Relaxed structures: Cmce Ga(001) on P42/mnm Ti2N(110)

5 cells of Ga(001) on 4 of Ti2N(110), with [3-10] along [1-11]; the film is strained by +3.9% and −3.8% in the plane and −0.4% along its normal. The learned potential PET-MAD placed the film on the substrate, for up to three pairs of terminations. DFT then relaxed up to 6 Å on each side of the interface, with the rest of the substrate held and the rest of the film rigid, and the same atoms of each slab alone.

The interface (Ga60N32Ti64), relaxed in r2SCAN+rVV10:
156
Lattice="3.0236 6.9766 0 -9.0707 6.9766 0 0 0 38.4" pbc="T T F"
N -6.049 6.972 6.606
N -3.026 6.972 6.606
N -0.002 6.972 6.606
N 3.021 6.972 6.606
Ti -1.512 1.412 6.825
N -1.513 3.483 6.808
N 1.51 3.483 6.808
Ti -4.535 5.556 6.825
Ti -1.511 5.556 6.825
Ti 1.512 5.556 6.825
Ti -7.559 8.388 6.825
Ti -4.536 8.388 6.825
Ti -1.512 8.388 6.825
N -4.537 10.46 6.808
N -1.513 10.46 6.808
Ti -4.535 12.533 6.825
Ti -3.024 3.485 8.075
Ti 0 3.485 8.075
Ti -6.047 10.462 8.075
Ti -3.024 10.462 8.075
Ti -6.047 6.972 8.766
Ti -3.024 6.972 8.766
Ti 0 6.972 8.766
Ti -6.047 13.949 8.766
Ti -1.512 2.065 10.18
N -3.024 3.486 10.158
N -0.001 3.486 10.158
Ti -4.536 4.904 10.182
Ti -1.512 4.904 10.182
Ti 1.511 4.904 10.182
N -7.559 6.972 10.188
N -4.535 6.972 10.188
N -1.512 6.972 10.188
N 1.512 6.972 10.188
Ti -7.559 9.042 10.18
Ti -4.536 9.042 10.18
Ti -1.512 9.042 10.18
N -6.048 10.463 10.158
N -3.024 10.463 10.158
Ti -4.536 11.881 10.182
Ti 0 0 11.577
Ti -6.047 6.977 11.577
Ti -3.024 6.977 11.577
Ti 0 6.977 11.577
Ti -3.024 3.488 12.227
Ti 0 3.488 12.227
Ti -6.047 10.465 12.227
Ti -3.024 10.465 12.227
N 0 0 13.646
Ti -1.512 1.419 13.646
N -4.535 3.488 13.646
N -1.512 3.488 13.646
N 1.512 3.488 13.646
Ti -4.535 5.558 13.646
Ti -1.512 5.558 13.646
Ti 1.512 5.558 13.646
N -6.047 6.977 13.646
N -3.024 6.977 13.646
N 0 6.977 13.646
Ti -7.559 8.396 13.646
Ti -4.535 8.396 13.646
Ti -1.512 8.396 13.646
N -4.535 10.465 13.646
Ti -4.535 12.534 13.646
Ti -3.026 3.49 15.063
Ti 0 3.502 15.063
Ti -6.049 10.481 15.071
Ti -3.024 10.472 15.08
Ti -6.05 6.954 15.709
Ti -3.037 6.971 15.698
Ti 0.006 6.958 15.697
Ti -6.05 13.93 15.703
Ti -1.498 2.076 17.095
N -3.025 3.48 17.126
N -0.004 3.484 17.147
Ti -4.54 4.893 17.132
Ti -1.522 4.888 17.113
N -7.562 6.984 17.12
N -4.554 6.963 17.114
N -1.511 6.967 17.074
N 1.515 6.969 17.088
Ti -7.567 9.047 17.063
Ti -4.539 9.045 17.136
Ti -1.505 9.048 17.117
N -6.05 10.461 17.148
Ti 1.497 4.876 17.168
N -3.031 10.461 17.167
Ti -4.545 11.866 17.162
Ti -3.019 6.919 18.449
Ti 0 6.987 18.448
Ti -0.018 0.112 18.481
Ti -6.062 7.011 18.526
Ti -3.017 3.49 19.185
Ti -6.139 10.25 19.215
Ti -2.962 10.495 19.234
Ti 0.01 3.405 19.259
Ga -4.669 12.406 19.95
Ga -1.495 5.522 20.092
Ga 1.519 5.532 20.079
Ga -4.429 8.418 20.055
Ga -1.497 8.368 20.07
Ga -1.578 1.446 20.18
Ga -4.393 5.587 20.261
Ga -7.713 8.176 20.514
Ga -4.915 10.417 21.559
Ga -7.522 10.499 21.644
Ga -4.086 3.24 21.82
Ga -1.266 3.608 21.87
Ga -6.033 5.263 22.243
Ga 2.048 6.512 22.382
Ga -2.153 7.833 22.483
Ga -7.411 7.288 22.94
Ga -2.865 5.463 22.959
Ga 0.449 8.367 23.087
Ga -3.448 9.738 23.387
Ga -7.263 10.492 24.089
Ga -0.747 2.844 24.433
Ga -5.5 8.384 24.436
Ga -4.693 4.309 24.533
Ga -5.966 12.713 24.58
Ga -1.197 6.979 24.682
Ga -3.255 2.512 25.404
Ga 0.373 5.303 25.404
Ga -3.86 6.698 25.404
Ga -8.093 8.094 25.404
Ga -4.464 10.884 25.404
Ga -1.441 3.908 26.817
Ga -5.674 5.303 26.817
Ga 2.187 6.699 26.817
Ga -2.046 8.094 26.817
Ga -6.279 9.489 26.817
Ga 1.222 4.228 27.598
Ga -3.011 5.623 27.598
Ga -7.244 7.019 27.598
Ga 0.617 8.414 27.598
Ga -3.616 9.809 27.598
Ga -0.647 3.006 29.194
Ga -4.88 4.401 29.194
Ga -1.252 7.191 29.194
Ga -5.485 8.587 29.194
Ga -6.089 12.773 29.194
Ga -3.217 2.648 29.776
Ga 0.411 5.438 29.776
Ga -3.822 6.834 29.776
Ga -8.055 8.229 29.776
Ga -4.427 11.02 29.776
Ga 0.73 3.555 31.685
Ga -3.503 4.95 31.685
Ga -7.736 6.346 31.685
Ga 0.126 7.741 31.685
Ga -4.107 9.136 31.685
Ga -1.711 3.173 31.814
Ga 1.917 5.964 31.814
Ga -2.316 7.359 31.814
Ga -6.549 8.755 31.814
Ga -2.921 11.545 31.814

The strained slab of Cmce Ga(001) alone (Ga60), relaxed in r2SCAN+rVV10:
60
Lattice="3.0236 6.9766 0 -9.0707 6.9766 0 0 0 25.6" pbc="T T F"
Ga 0.067 4.534 7.125
Ga -4.166 5.93 7.125
Ga -8.399 7.325 7.125
Ga -0.537 8.72 7.125
Ga -4.77 10.116 7.125
Ga -1.117 2.142 7.236
Ga -1.722 6.328 7.236
Ga -5.955 7.723 7.236
Ga -2.327 10.514 7.236
Ga -6.56 11.909 7.236
Ga -1.472 4.067 9.14
Ga -5.705 5.463 9.14
Ga 2.156 6.858 9.14
Ga -2.077 8.253 9.14
Ga -6.31 9.649 9.14
Ga 1.076 4.421 9.712
Ga -3.157 5.817 9.712
Ga -7.39 7.212 9.712
Ga 0.471 8.607 9.712
Ga -3.762 10.003 9.712
Ga -0.694 2.785 11.29
Ga -4.927 4.181 11.29
Ga -1.298 6.971 11.29
Ga -5.531 8.367 11.29
Ga -6.136 12.553 11.29
Ga 0.299 5.286 12.093
Ga -3.933 6.681 12.093
Ga -8.166 8.077 12.093
Ga -0.305 9.472 12.093
Ga -4.538 10.867 12.093
Ga -1.515 3.891 13.506
Ga -5.748 5.287 13.506
Ga 2.113 6.682 13.506
Ga -2.12 8.077 13.506
Ga -6.353 9.473 13.506
Ga 1.148 4.212 14.286
Ga -3.085 5.607 14.286
Ga -7.318 7.002 14.286
Ga 0.543 8.397 14.286
Ga -3.69 9.793 14.286
Ga -0.721 2.989 15.882
Ga -4.954 4.384 15.882
Ga -1.326 7.175 15.882
Ga -5.558 8.57 15.882
Ga -6.163 12.756 15.882
Ga -3.291 2.631 16.465
Ga 0.337 5.422 16.465
Ga -3.896 6.817 16.465
Ga -8.129 8.212 16.465
Ga -4.501 11.003 16.465
Ga 0.657 3.538 18.373
Ga -3.576 4.934 18.373
Ga -7.809 6.329 18.373
Ga 0.052 7.724 18.373
Ga -4.181 9.12 18.373
Ga -1.785 3.157 18.503
Ga 1.843 5.947 18.503
Ga -2.39 7.343 18.503
Ga -6.623 8.738 18.503
Ga -2.995 11.529 18.503

The interface (Ga60N32Ti64), relaxed in r2SCAN+rVV10:
156
Lattice="3.0236 6.9766 0 -9.0707 6.9766 0 0 0 40.32" pbc="T T F"
Ti -6.047 6.96 7.317
Ti -3.023 6.96 7.317
Ti 0 6.96 7.317
Ti -6.047 13.937 7.317
N -3.024 3.478 8.592
N 0 3.478 8.592
N -7.559 6.969 8.607
N -4.535 6.969 8.607
N -1.512 6.969 8.607
N 1.512 6.969 8.607
N -6.047 10.454 8.592
N -3.024 10.454 8.592
Ti -1.512 2.092 8.685
Ti -4.534 4.868 8.689
Ti -1.511 4.868 8.689
Ti 1.513 4.868 8.689
Ti -7.559 9.069 8.685
Ti -4.535 9.069 8.685
Ti -1.512 9.069 8.685
Ti -4.534 11.845 8.689
Ti -6.047 6.971 10.047
Ti -3.024 6.971 10.047
Ti 0 6.971 10.047
Ti -6.047 13.948 10.047
Ti -3.024 3.485 10.718
Ti 0 3.485 10.718
Ti -6.047 10.462 10.718
Ti -3.024 10.462 10.718
Ti -1.512 1.411 12.117
N -1.512 3.483 12.126
Ti -4.535 5.558 12.117
Ti -1.512 5.558 12.117
Ti 1.512 5.558 12.117
N -6.047 6.974 12.113
N -3.024 6.974 12.113
N 0 6.974 12.113
N 3.024 6.974 12.113
Ti -7.559 8.388 12.117
Ti -4.535 8.388 12.117
Ti -1.512 8.388 12.117
N -7.559 10.46 12.126
N -4.535 10.46 12.126
N -1.512 10.46 12.126
Ti -4.535 12.534 12.117
Ti -3.024 3.488 13.524
Ti 0 3.488 13.524
Ti -6.047 10.465 13.524
Ti -3.024 10.465 13.524
Ti 0 0 14.174
Ti -6.047 6.977 14.174
Ti -3.024 6.977 14.174
Ti 0 6.977 14.174
Ti -1.498 2.07 15.607
N -3.02 3.487 15.609
N 0.005 3.483 15.613
Ti -4.538 4.902 15.612
Ti -1.514 4.901 15.613
Ti 1.507 4.899 15.61
N -7.566 6.965 15.58
N -4.548 6.979 15.563
N -1.502 6.983 15.556
N 1.527 6.974 15.579
Ti -7.546 9.046 15.617
Ti -4.531 9.058 15.617
Ti -1.507 9.057 15.601
N -6.05 10.464 15.617
N -3.022 10.47 15.61
Ti -4.545 11.873 15.586
Ti -3.022 6.998 16.925
Ti -6.06 6.958 16.969
Ti 0.011 6.993 16.953
Ti -6.039 13.925 17.004
Ti -3.008 3.47 17.692
Ti 0.011 3.477 17.7
Ti -6.033 10.496 17.718
Ti -3.042 10.476 17.704
Ti -4.545 5.569 18.941
Ti -1.479 5.586 18.905
N -3.022 6.98 18.933
N -6.065 6.988 19.029
N 0.023 7.007 19.02
Ti -4.566 8.362 19.031
Ti -1.497 8.38 18.977
Ti -1.517 1.396 19.059
N -4.524 3.49 19.118
N -1.498 3.509 19.125
Ti 1.502 5.603 19.084
N 3.008 6.967 19.107
Ti -7.569 8.348 19.057
N -7.554 10.458 19.128
N -4.52 10.473 19.159
Ti -4.513 12.58 19.247
Ti -0.004 3.565 20.536
Ti -6.059 10.348 20.546
Ti -3.006 3.683 20.553
Ti -2.962 10.294 20.557
Ga -2.984 6.799 20.93
Ga -5.184 5.636 21.537
Ga -0.618 5.97 21.514
Ga -7.826 8.264 21.83
Ga -1.046 8.442 21.776
Ga -1.441 1.796 21.859
Ga 1.811 5.277 21.941
Ga -4.722 8.509 21.914
Ga -4.655 12.22 22.11
Ga -1.389 4.173 23.144
Ga -4.236 3.87 23.18
Ga -6.495 10.097 23.279
Ga 2.334 7.126 23.519
Ga -2.827 8.659 23.732
Ga -5.158 6.767 23.832
Ga -3.828 11.009 24.165
Ga -2.543 1.989 24.357
Ga -7.35 7.805 24.433
Ga 1.133 4.796 24.526
Ga -2.675 5.932 24.593
Ga -0.822 3.567 25.717
Ga -5.441 9.34 25.656
Ga -4.982 5.014 25.766
Ga -1.371 7.839 25.779
Ga -6.169 13.415 25.866
Ga -3.364 3.341 26.595
Ga 0.264 6.131 26.595
Ga -3.969 7.527 26.595
Ga -8.202 8.922 26.595
Ga -4.574 11.713 26.595
Ga -1.551 4.737 28.008
Ga -5.783 6.132 28.008
Ga 2.078 7.527 28.008
Ga -2.155 8.923 28.008
Ga -6.388 10.318 28.008
Ga -2.516 2.266 28.788
Ga 1.112 5.057 28.788
Ga -3.121 6.452 28.788
Ga -7.354 7.847 28.788
Ga -3.725 10.638 28.788
Ga -0.756 3.834 30.384
Ga -4.989 5.229 30.384
Ga 2.872 6.625 30.384
Ga -1.361 8.02 30.384
Ga -5.594 9.415 30.384
Ga -3.327 3.476 30.967
Ga 0.301 6.267 30.967
Ga -3.932 7.662 30.967
Ga -8.165 9.057 30.967
Ga -4.536 11.848 30.967
Ga 0.621 4.383 32.875
Ga -3.612 5.779 32.875
Ga -7.845 7.174 32.875
Ga 0.016 8.57 32.875
Ga -4.217 9.965 32.875
Ga -1.821 4.002 33.005
Ga -6.054 5.397 33.005
Ga 1.808 6.792 33.005
Ga -2.425 8.188 33.005
Ga -6.658 9.583 33.005
